Relaxed structures: Pm-3m TmMg(100) on P4/mcc TaTe4(110)

9 cells of TmMg(100) on 2 of TaTe4(110), with [01-3] along [1-11]; the film is strained by +3.8% and −2.4% in the plane and −0.6% along its normal. The learned potential PET-MAD placed the film on the substrate, for up to three pairs of terminations. DFT then relaxed up to 6 Å on each side of the interface, with the rest of the substrate held and the rest of the film rigid, and the same atoms of each slab alone.

The interface (36 Mg, 12 Ta, 48 Te and 36 Tm atoms), relaxed in r2SCAN+rVV10:
132
Lattice="6.8657 9.2654 0 -6.8657 9.2654 0 0 0 43.2" pbc="T T F"
Te -0.003 8.676 7.317
Te -3.433 9.854 7.309
Te 3.433 9.854 7.309
Te -0.003 17.941 7.317
Te 0 1.976 8.292
Te -3.436 7.295 8.297
Te 3.429 7.295 8.297
Te 0 11.242 8.292
Ta -5.148 9.264 9.534
Ta -1.713 9.265 9.534
Ta 1.718 9.264 9.534
Ta 5.152 9.265 9.534
Te 0.001 7.04 10.229
Te -3.433 11.486 10.224
Te 3.433 11.486 10.224
Te 0.001 16.305 10.229
Te -0.003 0.847 11.702
Te -3.434 8.413 11.702
Te 3.432 8.413 11.702
Te -0.003 10.112 11.702
Te -0.002 3.736 11.768
Te -3.435 5.53 11.766
Te 3.431 5.53 11.766
Te -0.002 13.001 11.768
Te 0 6.792 13.127
Te -3.433 11.739 13.127
Te 3.433 11.739 13.127
Te 0 16.057 13.127
Ta -1.716 4.633 13.972
Ta 1.716 4.633 13.972
Ta -1.716 13.898 13.972
Ta 1.716 13.898 13.972
Te 0 2.474 14.817
Te -3.433 6.792 14.817
Te 3.433 6.792 14.817
Te 0 11.739 14.817
Te 3.43 13.052 16.093
Te -0.027 5.07 16.199
Te -3.422 13.589 16.178
Te 0.039 14.473 16.194
Te -3.368 9.409 16.358
Te 3.406 9.948 16.532
Te 0.118 8.101 16.715
Te -0.061 17.272 17.173
Te -3.308 11.388 18.442
Te -0.197 1.676 18.548
Ta -1.566 9.238 18.55
Te 0.239 11.4 18.6
Ta -4.865 9.155 18.672
Ta 1.866 9.167 18.655
Ta 4.599 9.065 18.818
Te 3.099 6.704 19.136
Te -3.156 7.217 19.752
Te 3.464 11.027 20.595
Te 0.153 8.416 20.778
Te -0.215 4.259 20.935
Te 1.121 14.124 21.055
Te 5.833 7.947 21.165
Te -4.961 10.176 21.331
Te -2.068 12.14 21.346
Tm 0.701 11.287 21.724
Tm -2.964 4.545 22.043
Tm 2.986 8.28 21.961
Tm -0.833 1.477 22.092
Tm -2.301 9.271 22.237
Tm -5.196 7.436 22.313
Tm 2.237 3.624 22.532
Tm -1.494 14.68 22.511
Tm 0.061 6.434 22.865
Mg 3.355 11.059 24.054
Mg 1.228 13.976 24.097
Mg 5.678 8.095 24.195
Mg -0.477 3.791 24.326
Mg 2.803 6.06 24.327
Mg -2.702 6.881 24.285
Mg 0.428 9.173 24.275
Mg -4.976 10.058 24.298
Mg -1.84 11.987 24.259
Tm 2.276 3.398 26.044
Tm -3.053 4.338 26.024
Tm -5.381 7.408 26.011
Tm -1.457 14.668 26.047
Tm -0.784 1.278 26.066
Tm 3.047 8.551 26.072
Tm -2.281 9.463 26.061
Tm 0.788 11.611 26.122
Tm 0.017 6.436 26.156
Mg -0.377 3.86 27.894
Mg 2.675 5.919 27.894
Mg -2.665 6.949 27.894
Mg 5.726 7.978 27.894
Mg 0.386 9.008 27.894
Mg -4.954 10.037 27.894
Mg 3.437 11.067 27.894
Mg -1.903 12.096 27.894
Mg 1.149 14.155 27.894
Tm -0.758 1.287 29.75
Tm 2.293 3.345 29.75
Tm -3.047 4.375 29.75
Tm 0.004 6.434 29.75
Tm -5.335 7.464 29.75
Tm 3.056 8.493 29.75
Tm -2.284 9.523 29.75
Tm 0.767 11.582 29.75
Tm -1.521 14.67 29.75
Mg -0.374 3.86 31.645
Mg 2.677 5.919 31.645
Mg -2.663 6.949 31.645
Mg 5.729 7.978 31.645
Mg 0.389 9.008 31.645
Mg -4.951 10.037 31.645
Mg 3.44 11.067 31.645
Mg -1.9 12.096 31.645
Mg 1.151 14.155 31.645
Tm -0.756 1.285 33.582
Tm 2.296 3.344 33.582
Tm -3.044 4.374 33.582
Tm 0.007 6.433 33.582
Tm -5.333 7.462 33.582
Tm 3.059 8.492 33.582
Tm -2.281 9.521 33.582
Tm 0.77 11.58 33.582
Tm -1.518 14.669 33.582
Mg -0.371 3.859 35.561
Mg 2.68 5.918 35.561
Mg -2.66 6.948 35.561
Mg 5.731 7.977 35.561
Mg 0.391 9.007 35.561
Mg -4.949 10.036 35.561
Mg 3.443 11.066 35.561
Mg -1.897 12.095 35.561
Mg 1.154 14.154 35.561

The strained slab of Pm-3m TmMg(100) alone (36 Mg and 36 Tm atoms), relaxed in r2SCAN+rVV10:
72
Lattice="6.8657 9.2654 0 -6.8657 9.2654 0 0 0 26.88" pbc="T T F"
Tm -0.779 1.224 6.984
Tm 2.272 3.283 6.984
Tm -3.068 4.313 6.984
Tm -0.016 6.372 6.984
Tm -5.356 7.401 6.984
Tm 3.035 8.431 6.984
Tm -2.305 9.46 6.984
Tm 0.746 11.519 6.984
Tm -1.542 14.608 6.984
Mg -0.398 3.798 8.762
Mg 2.653 5.857 8.762
Mg -2.687 6.886 8.762
Mg 5.705 7.916 8.762
Mg 0.365 8.945 8.762
Mg -4.975 9.975 8.762
Mg 3.416 11.004 8.762
Mg -1.924 12.034 8.762
Mg 1.128 14.093 8.762
Tm -0.78 1.224 10.599
Tm 2.272 3.283 10.599
Tm -3.068 4.313 10.599
Tm -0.017 6.372 10.599
Tm -5.357 7.401 10.599
Tm 3.035 8.431 10.599
Tm -2.305 9.46 10.599
Tm 0.746 11.519 10.599
Tm -1.542 14.608 10.599
Mg -0.399 3.798 12.464
Mg 2.653 5.857 12.464
Mg -2.687 6.887 12.464
Mg 5.704 7.916 12.464
Mg 0.364 8.945 12.464
Mg -4.976 9.975 12.464
Mg 3.416 11.005 12.464
Mg -1.924 12.034 12.464
Mg 1.127 14.093 12.464
Tm -0.78 1.224 14.321
Tm 2.272 3.283 14.321
Tm -3.069 4.313 14.321
Tm -0.017 6.372 14.321
Tm -5.357 7.401 14.321
Tm 3.034 8.431 14.321
Tm -2.306 9.46 14.321
Tm 0.746 11.519 14.321
Tm -1.543 14.608 14.321
Mg -0.396 3.798 16.216
Mg 2.656 5.857 16.216
Mg -2.684 6.887 16.216
Mg 5.707 7.916 16.216
Mg 0.367 8.946 16.216
Mg -4.973 9.975 16.216
Mg 3.418 11.005 16.216
Mg -1.922 12.034 16.216
Mg 1.13 14.093 16.216
Tm -0.777 1.223 18.153
Tm 2.274 3.282 18.153
Tm -3.066 4.312 18.153
Tm -0.014 6.371 18.153
Tm -5.354 7.4 18.153
Tm 3.037 8.43 18.153
Tm -2.303 9.459 18.153
Tm 0.749 11.518 18.153
Tm -1.54 14.606 18.153
Mg -0.393 3.797 20.132
Mg 2.658 5.856 20.132
Mg -2.682 6.886 20.132
Mg 5.71 7.915 20.132
Mg 0.37 8.945 20.132
Mg -4.97 9.974 20.132
Mg 3.421 11.004 20.132
Mg -1.919 12.033 20.132
Mg 1.133 14.092 20.132

The interface (36 Mg, 12 Ta, 48 Te and 36 Tm atoms), relaxed in r2SCAN+rVV10:
132
Lattice="6.8657 9.2654 0 -6.8657 9.2654 0 0 0 43.2" pbc="T T F"
Te -0.003 8.676 7.531
Te -3.433 9.854 7.523
Te 3.433 9.854 7.523
Te -0.003 17.941 7.531
Te 0 1.976 8.506
Te -3.436 7.295 8.511
Te 3.429 7.295 8.511
Te 0 11.242 8.506
Ta -5.148 9.264 9.747
Ta -1.713 9.265 9.747
Ta 1.718 9.264 9.747
Ta 5.152 9.265 9.747
Te 0.001 7.04 10.443
Te -3.433 11.486 10.438
Te 3.433 11.486 10.438
Te 0.001 16.305 10.443
Te -0.003 0.847 11.915
Te -3.434 8.413 11.916
Te 3.432 8.413 11.916
Te -0.003 10.112 11.915
Te -0.002 3.736 11.982
Te -3.435 5.53 11.98
Te 3.431 5.53 11.98
Te -0.002 13.001 11.982
Te 0 6.792 13.341
Te -3.433 11.739 13.341
Te 3.433 11.739 13.341
Te 0 16.057 13.341
Ta -1.716 4.633 14.186
Ta 1.716 4.633 14.186
Ta -1.716 13.898 14.186
Ta 1.716 13.898 14.186
Te 0 2.474 15.031
Te -3.433 6.792 15.031
Te 3.433 6.792 15.031
Te 0 11.739 15.031
Te -0.002 5.534 16.273
Te -3.429 13.028 16.347
Te 3.434 13.041 16.348
Te 0.006 14.776 16.291
Te 0.044 8.476 16.429
Te 0.005 17.742 16.44
Te -3.406 10.088 16.59
Te 3.44 10.101 17.062
Te -0.034 2.285 18.102
Te -3.441 7.22 18.056
Te 3.472 7.204 18.077
Te 0.111 11.471 18.182
Ta -5.289 9.281 18.646
Ta -1.522 9.201 18.653
Ta 1.349 9.09 18.807
Ta 5.538 9.188 18.776
Te -0.07 6.756 19.581
Te 0.049 16.16 19.649
Te -3.366 11.087 19.817
Te 3.547 9.333 20.891
Te 0.401 0.739 21.204
Te -0.429 9.729 21.256
Te -3.5 6.842 21.477
Mg -1.071 14.421 21.551
Te 3.068 5.376 21.874
Mg 1.476 7.761 21.863
Mg 4.937 11.505 22.049
Mg -0.952 5.98 22.244
Mg -3.375 9.638 22.239
Mg 0.942 3.483 22.297
Mg 0.71 16.633 22.434
Mg 0.146 12.013 22.559
Mg 2.754 13.603 22.613
Tm 4.487 7.851 23.809
Tm -2.87 12.467 23.983
Tm -0.506 8.97 24.238
Tm -6.058 10.16 24.247
Tm 2.611 11.002 24.302
Tm 1.486 5.891 24.447
Tm -3.593 7.029 24.442
Tm 0.183 14.236 24.525
Tm -1.383 3.889 24.586
Mg -3.248 9.721 26
Mg -0.241 11.575 26.039
Mg 2.119 8.502 26.128
Mg 5.117 10.43 26.108
Mg 0.455 16.875 26.078
Mg 1.406 3.325 26.159
Mg -1.013 6.52 26.245
Mg 2.817 13.663 26.168
Mg -2.549 14.774 26.164
Tm -1.365 3.903 27.966
Tm 1.686 5.962 27.966
Tm -3.654 6.992 27.966
Tm 4.738 8.021 27.966
Tm -0.602 9.051 27.966
Tm -5.942 10.08 27.966
Tm 2.449 11.11 27.966
Tm -2.891 12.139 27.966
Tm 0.161 14.198 27.966
Mg 1.305 3.389 29.822
Mg -0.984 6.477 29.822
Mg 2.068 8.536 29.822
Mg -3.272 9.566 29.822
Mg 5.119 10.595 29.822
Mg -0.221 11.624 29.822
Mg 2.831 13.683 29.822
Mg -2.509 14.713 29.822
Mg 0.542 16.772 29.822
Tm -1.366 3.902 31.753
Tm 1.685 5.961 31.753
Tm -3.655 6.99 31.753
Tm 4.737 8.02 31.753
Tm -0.604 9.049 31.753
Tm -5.944 10.079 31.753
Tm 2.448 11.108 31.753
Tm -2.892 12.138 31.753
Tm 0.159 14.197 31.753
Mg 1.309 3.39 33.67
Mg -0.98 6.479 33.67
Mg 2.072 8.538 33.67
Mg -3.268 9.567 33.67
Mg 5.123 10.597 33.67
Mg -0.217 11.626 33.67
Mg 2.834 13.685 33.67
Mg -2.505 14.715 33.67
Mg 0.546 16.774 33.67
Tm -1.361 3.902 35.536
Tm 1.691 5.961 35.536
Tm -3.649 6.991 35.536
Tm 4.742 8.02 35.536
Tm -0.598 9.05 35.536
Tm -5.938 10.079 35.536
Tm 2.454 11.109 35.536
Tm -2.886 12.138 35.536
Tm 0.165 14.197 35.536

The strained slab of Pm-3m TmMg(100) alone (36 Mg and 36 Tm atoms), relaxed in r2SCAN+rVV10:
72
Lattice="6.8657 9.2654 0 -6.8657 9.2654 0 0 0 26.88" pbc="T T F"
Mg 1.316 3.405 6.87
Mg -0.973 6.493 6.87
Mg 2.079 8.552 6.87
Mg -3.261 9.582 6.87
Mg 5.13 10.611 6.87
Mg -0.21 11.641 6.87
Mg 2.841 13.7 6.87
Mg -2.499 14.729 6.87
Mg 0.553 16.788 6.87
Tm -1.355 3.92 8.846
Tm 1.697 5.979 8.846
Tm -3.643 7.008 8.846
Tm 4.748 8.038 8.846
Tm -0.592 9.067 8.846
Tm -5.932 10.097 8.846
Tm 2.46 11.126 8.846
Tm -2.88 12.156 8.846
Tm 0.171 14.215 8.846
Mg 1.315 3.405 10.712
Mg -0.974 6.493 10.712
Mg 2.078 8.552 10.712
Mg -3.262 9.582 10.712
Mg 5.129 10.611 10.712
Mg -0.211 11.641 10.712
Mg 2.841 13.7 10.712
Mg -2.499 14.729 10.712
Mg 0.552 16.788 10.712
Tm -1.356 3.92 12.56
Tm 1.696 5.979 12.56
Tm -3.644 7.008 12.56
Tm 4.747 8.038 12.56
Tm -0.593 9.067 12.56
Tm -5.933 10.097 12.56
Tm 2.459 11.126 12.56
Tm -2.881 12.156 12.56
Tm 0.17 14.215 12.56
Mg 1.315 3.405 14.417
Mg -0.974 6.494 14.417
Mg 2.077 8.553 14.417
Mg -3.263 9.582 14.417
Mg 5.129 10.611 14.417
Mg -0.211 11.641 14.417
Mg 2.84 13.7 14.417
Mg -2.5 14.729 14.417
Mg 0.552 16.788 14.417
Tm -1.357 3.918 16.348
Tm 1.695 5.977 16.348
Tm -3.645 7.007 16.348
Tm 4.746 8.036 16.348
Tm -0.594 9.066 16.348
Tm -5.934 10.095 16.348
Tm 2.457 11.125 16.348
Tm -2.883 12.154 16.348
Tm 0.169 14.213 16.348
Mg 1.318 3.407 18.265
Mg -0.97 6.495 18.265
Mg 2.081 8.554 18.265
Mg -3.259 9.584 18.265
Mg 5.133 10.613 18.265
Mg -0.207 11.643 18.265
Mg 2.844 13.702 18.265
Mg -2.496 14.731 18.265
Mg 0.556 16.79 18.265
Tm -1.351 3.919 20.131
Tm 1.7 5.978 20.131
Tm -3.64 7.007 20.131
Tm 4.752 8.037 20.131
Tm -0.588 9.066 20.131
Tm -5.928 10.096 20.131
Tm 2.463 11.125 20.131
Tm -2.877 12.155 20.131
Tm 0.175 14.214 20.131
